Relaxed structures: Ti4CuSi4

One point defect at a time was put into Ti4CuSi4: Si vacancy (9-fold site); Ti vacancy (7-fold site); Ti interstitial. The perfect cell has 27 atoms. Its lattice was held, and the atoms relaxed.

A neutral Si vacancy (9-fold site) in Ti4CuSi4 (C2/m), 27-atom cell, relaxed in r2SCAN:
26
Lattice="4.6101 5.4311 -0.0043 -4.6101 5.4311 0.0043 -2.8631 0 7.8085" pbc="T T T"
Cu 0.001 3.664 0.032
Cu 0.001 7.199 0.032
Si -0.793 1.805 1.146
Si -0.793 9.057 1.146
Ti -2.714 3.633 1.23
Ti -2.714 7.229 1.23
Ti 1.885 5.431 1.261
Si -0.889 5.431 1.351
Ti -4.736 5.431 2.935
Si -2.201 1.838 3.027
Ti -0.098 3.558 2.97
Ti -0.098 7.305 2.97
Si -2.201 9.025 3.027
Si -0.759 5.431 4.652
Si -0.623 1.768 4.787
Ti 1.862 5.431 4.826
Si -0.623 9.094 4.787
Ti -2.713 3.597 4.865
Ti -2.713 7.265 4.865
Ti -0.14 3.643 6.526
Ti -0.14 7.219 6.526
Si -2.073 1.834 6.64
Ti -4.741 5.431 6.594
Si -2.062 5.431 6.614
Si -2.073 9.028 6.64
Cu -7.442 5.431 7.803

A neutral Si vacancy (9-fold site) in Ti4CuSi4 (C2/m), 27-atom cell, relaxed in PBEsol:
26
Lattice="4.5908 5.3919 -0.0093 -4.5908 5.3919 0.0093 -2.8596 0 7.7829" pbc="T T T"
Cu -0.009 3.648 0.039
Cu -0.009 7.135 0.039
Si -0.797 1.79 1.142
Si -0.797 8.994 1.142
Ti -2.716 3.598 1.236
Ti 1.863 5.392 1.249
Ti -2.716 7.186 1.236
Si -0.911 5.392 1.386
Ti -4.691 5.392 2.926
Si -2.197 1.811 3.02
Ti -0.096 3.52 2.963
Ti -0.096 7.263 2.963
Si -2.197 8.973 3.02
Si -0.759 5.392 4.614
Si -0.614 1.747 4.771
Ti -2.702 3.573 4.833
Ti 1.847 5.392 4.81
Ti -2.702 7.21 4.833
Si -0.614 9.037 4.771
Ti -0.14 3.621 6.496
Ti -0.14 7.163 6.496
Si -2.068 1.832 6.614
Ti -4.728 5.392 6.591
Si -2.058 5.392 6.579
Si -2.068 8.952 6.614
Cu -7.415 5.392 7.776

A neutral Ti vacancy (7-fold site) in Ti4CuSi4 (C2/m), 27-atom cell, relaxed in r2SCAN:
26
Lattice="4.6101 5.4311 -0.0043 -4.6101 5.4311 0.0043 -2.8631 0 7.8085" pbc="T T T"
Si -0.748 1.798 1.205
Ti -2.695 3.589 1.231
Si -0.817 5.431 1.204
Ti 1.911 5.431 1.22
Ti -2.695 7.273 1.231
Si -0.748 9.064 1.205
Si -2.237 1.791 3.025
Ti -0.159 3.644 2.971
Si -2.326 5.431 3.039
Ti -0.159 7.219 2.971
Si -2.237 9.071 3.025
Si -0.618 1.753 4.746
Si -0.618 9.109 4.746
Si -0.642 5.431 4.766
Ti 1.903 5.431 4.825
Ti -2.681 3.595 4.851
Ti -2.681 7.267 4.851
Si -2.061 1.818 6.628
Ti -0.161 3.624 6.582
Ti -4.769 5.431 6.594
Si -2.089 5.431 6.626
Ti -0.161 7.238 6.582
Si -2.061 9.044 6.628
Cu -2.887 3.63 7.807
Cu 1.746 5.431 7.792
Cu -2.887 7.232 7.807

A neutral Ti vacancy (7-fold site) in Ti4CuSi4 (C2/m), 27-atom cell, relaxed in PBEsol:
26
Lattice="4.5908 5.3919 -0.0093 -4.5908 5.3919 0.0093 -2.8596 0 7.7829" pbc="T T T"
Cu -0.025 3.601 0.004
Cu -0.025 7.182 0.004
Si -0.743 1.773 1.216
Ti -2.686 3.555 1.227
Si -0.829 5.392 1.213
Ti 1.888 5.392 1.212
Ti -2.686 7.229 1.227
Si -0.743 9.01 1.216
Si -2.246 1.777 3.02
Ti -0.166 3.617 2.962
Si -2.373 5.392 3.031
Ti -0.166 7.167 2.962
Si -2.246 9.007 3.02
Si -0.604 1.723 4.715
Si -0.649 5.392 4.74
Si -0.604 9.061 4.715
Ti -2.67 3.564 4.837
Ti 1.885 5.392 4.808
Ti -2.67 7.22 4.837
Si -2.046 1.806 6.599
Ti -0.153 3.597 6.554
Ti -4.745 5.392 6.577
Si -2.08 5.392 6.604
Ti -0.153 7.186 6.554
Si -2.046 8.978 6.599
Cu -2.853 0 7.765

A neutral Ti interstitial in Ti4CuSi4 (C2/m), 27-atom cell, relaxed in r2SCAN:
28
Lattice="4.6101 5.4311 -0.0043 -4.6101 5.4311 0.0043 -2.8631 0 7.8085" pbc="T T T"
Cu -0.004 0.014 0.003
Cu -0.004 3.607 0.003
Ti 1.036 7.242 0.646
Si -0.886 1.81 1.139
Si -0.729 5.49 1.161
Si -0.729 8.993 1.161
Ti -2.664 3.887 1.273
Ti 1.946 5.165 1.269
Ti -2.758 7.242 1.297
Si -2.259 1.81 2.995
Ti -0.156 3.576 2.976
Ti -4.766 5.476 2.981
Si -2.22 5.478 3.062
Ti -0.164 7.242 3.061
Si -2.22 9.005 3.062
Si -0.622 1.81 4.793
Si -0.644 5.429 4.753
Ti 1.891 5.427 4.849
Ti -2.691 7.242 4.817
Si -0.644 9.054 4.753
Ti -2.719 3.625 4.853
Ti -0.075 7.242 6.445
Ti -0.215 3.783 6.516
Ti -4.825 5.269 6.52
Si -2.041 1.81 6.645
Si -2.12 5.469 6.645
Si -2.12 9.014 6.645
Cu -3.82 7.242 7.187

A neutral Ti interstitial in Ti4CuSi4 (C2/m), 27-atom cell, relaxed in PBEsol:
28
Lattice="4.5908 5.3919 -0.0093 -4.5908 5.3919 0.0093 -2.8596 0 7.7829" pbc="T T T"
Cu -0.004 0.01 0.002
Cu -0.004 3.584 0.002
Ti 1.043 7.189 0.645
Si -0.883 1.797 1.141
Si -0.733 5.457 1.162
Si -0.733 8.922 1.162
Ti -2.662 3.856 1.272
Ti 1.929 5.13 1.263
Ti -2.756 7.189 1.297
Si -2.258 1.797 2.992
Ti -0.16 3.555 2.968
Ti -4.751 5.431 2.977
Si -2.225 5.44 3.055
Ti -0.165 7.189 3.05
Si -2.225 8.938 3.055
Si -0.636 5.393 4.732
Si -0.636 8.985 4.732
Si -0.614 1.797 4.776
Ti -2.71 3.599 4.835
Ti 1.881 5.387 4.826
Ti -2.687 7.189 4.798
Ti -0.074 7.189 6.423
Ti -0.218 3.766 6.493
Ti -4.808 5.22 6.502
Si -2.033 1.797 6.62
Si -2.119 5.436 6.616
Si -2.119 8.942 6.616
Cu -3.814 7.189 7.167
